Relaxed structures: RbTiPBr2

One point defect at a time was put into RbTiPBr2: Ti-on-P antisite; Br-on-P antisite; Cu interstitial. The perfect cell has 35 atoms. Its lattice was held, and the atoms relaxed.

RbTiPBr2 (P-6m2), relaxed in PBE (CP2K):
{"group": "P-6m2", "cell": {"a": 4.256, "c": 9.745}, "sites": [["Br", "2i", "2/3", "1/3", 0.2681], ["P", "1a", 0, 0, 0], ["Rb", "1d", "1/3", "2/3", 0.5], ["Ti", "1e", "2/3", "1/3", 0]]}

A neutral Ti-on-P antisite in RbTiPBr2 (P-6m2), 35-atom cell, relaxed in PBEsol (Quantum ESPRESSO):
{"group": "P3", "cell": {"a": 11.048, "c": 9.559}, "sites": [["Br", "1c", "2/3", "1/3", 0.2732], ["Br", "1c", "2/3", "1/3", 0.7287], ["Br", "3d", 0.0884, 0.6061, 0.7311], ["Br", "3d", 0.0931, 0.6097, 0.2732], ["Br", "3d", 0.2167, 0.0424, 0.2809], ["Br", "3d", 0.2243, 0.0434, 0.7423], ["P", "3d", 0.1422, 0.4276, 0.0022], ["P", "3d", 0.4259, 0.2797, 0.0026], ["Rb", "1b", "1/3", "2/3", 0.5046], ["Rb", "3d", 0.0502, 0.7964, 0.5015], ["Rb", "3d", 0.4685, 0.0987, 0.4977], ["Ti", "1a", 0, 0, 0.8431], ["Ti", "1c", "2/3", "1/3", 0.003], ["Ti", "3d", 0.0932, 0.6219, 0.0038], ["Ti", "3d", 0.2342, 0.0442, 0.0212]]}

A neutral Ti-on-P antisite in RbTiPBr2 (P-6m2), 35-atom cell, relaxed in PBE (CP2K):
{"group": "P3", "cell": {"a": 11.261, "c": 9.745}, "sites": [["Br", "1a", 0, 0, 0.275], ["Br", "1a", 0, 0, 0.727], ["Br", "3d", 0.1572, 0.4467, 0.2766], ["Br", "3d", 0.1586, 0.4486, 0.7449], ["Br", "3d", 0.4252, 0.2802, 0.7294], ["Br", "3d", 0.4264, 0.28, 0.2724], ["P", "3d", 0.0451, 0.8102, 0.0003], ["P", "3d", 0.4772, 0.0985, 0.0005], ["Rb", "1c", "2/3", "1/3", 0.5021], ["Rb", "3d", 0.0833, 0.6167, 0.5001], ["Rb", "3d", 0.2369, 0.0384, 0.5004], ["Ti", "1a", 0, 0, 0.0051], ["Ti", "1b", "1/3", "2/3", 0.8679], ["Ti", "3d", 0.131, 0.4135, 0.0208], ["Ti", "3d", 0.4292, 0.2878, 0.0031]]}

A neutral Br-on-P antisite in RbTiPBr2 (P-6m2), 35-atom cell, relaxed in PBEsol (Quantum ESPRESSO):
{"group": "P-6", "cell": {"a": 11.048, "c": 9.559}, "sites": [["Br", "1a", 0, 0, 0], ["Br", "2i", "2/3", "1/3", 0.271], ["Br", "6l", 0.0986, 0.6315, 0.2684], ["Br", "6l", 0.2368, 0.0453, 0.2664], ["P", "3j", 0.1366, 0.437, 0], ["P", "3j", 0.4319, 0.287, 0], ["Rb", "1d", "1/3", "2/3", 0.5], ["Rb", "3k", 0.044, 0.8121, 0.5], ["Rb", "3k", 0.4768, 0.0902, 0.5], ["Ti", "1e", "2/3", "1/3", 0], ["Ti", "3j", 0.0976, 0.6285, 0], ["Ti", "3j", 0.2596, 0.0516, 0]]}

A neutral Br-on-P antisite in RbTiPBr2 (P-6m2), 35-atom cell, relaxed in PBE (CP2K):
{"group": "P-6", "cell": {"a": 11.261, "c": 9.745}, "sites": [["Br", "1a", 0, 0, 0], ["Br", "2i", "2/3", "1/3", 0.2707], ["Br", "6l", 0.0987, 0.6317, 0.2678], ["Br", "6l", 0.2377, 0.0457, 0.2657], ["P", "3j", 0.1365, 0.4371, 0], ["P", "3j", 0.4326, 0.2872, 0], ["Rb", "1d", "1/3", "2/3", 0.5], ["Rb", "3k", 0.044, 0.8122, 0.5], ["Rb", "3k", 0.4772, 0.0903, 0.5], ["Ti", "1e", "2/3", "1/3", 0], ["Ti", "3j", 0.0972, 0.6272, 0], ["Ti", "3j", 0.2624, 0.0527, 0]]}

A neutral Cu interstitial in RbTiPBr2 (P-6m2), 35-atom cell, relaxed in PBEsol (Quantum ESPRESSO):
{"group": "P3", "cell": {"a": 11.048, "c": 9.559}, "sites": [["Br", "1a", 0, 0, 0.2655], ["Br", "1a", 0, 0, 0.7297], ["Br", "3d", 0.1295, 0.4383, 0.2626], ["Br", "3d", 0.1307, 0.4385, 0.7276], ["Br", "3d", 0.4039, 0.2764, 0.7274], ["Br", "3d", 0.4163, 0.278, 0.2693], ["Cu", "1c", "2/3", "1/3", 0.9663], ["P", "1b", "1/3", "2/3", 0.9952], ["P", "3d", 0.0692, 0.825, 0.9982], ["P", "3d", 0.4931, 0.1125, 0.9959], ["Rb", "1c", "2/3", "1/3", 0.5094], ["Rb", "3d", 0.1038, 0.6378, 0.4945], ["Rb", "3d", 0.2331, 0.0374, 0.4965], ["Ti", "1a", 0, 0, 0.9968], ["Ti", "3d", 0.134, 0.4352, 0.9943], ["Ti", "3d", 0.4096, 0.2805, 0.0013]]}

A neutral Cu interstitial in RbTiPBr2 (P-6m2), 35-atom cell, relaxed in PBE (CP2K):
{"group": "P3", "cell": {"a": 11.261, "c": 9.745}, "sites": [["Br", "1b", "1/3", "2/3", 0.2658], ["Br", "1b", "1/3", "2/3", 0.7309], ["Br", "3d", 0.0526, 0.8071, 0.2705], ["Br", "3d", 0.0547, 0.7921, 0.7285], ["Br", "3d", 0.4619, 0.1033, 0.2608], ["Br", "3d", 0.4639, 0.1037, 0.7279], ["Cu", "1a", 0, 0, 0.9467], ["P", "1c", "2/3", "1/3", 0.9946], ["P", "3d", 0.0899, 0.6014, 0.9991], ["P", "3d", 0.2203, 0.0454, 0.9963], ["Rb", "1a", 0, 0, 0.5158], ["Rb", "3d", 0.1384, 0.4324, 0.4968], ["Rb", "3d", 0.4375, 0.3036, 0.4936], ["Ti", "1b", "1/3", "2/3", 0.9969], ["Ti", "3d", 0.0502, 0.7985, 0.0053], ["Ti", "3d", 0.4704, 0.0997, 0.9929]]}
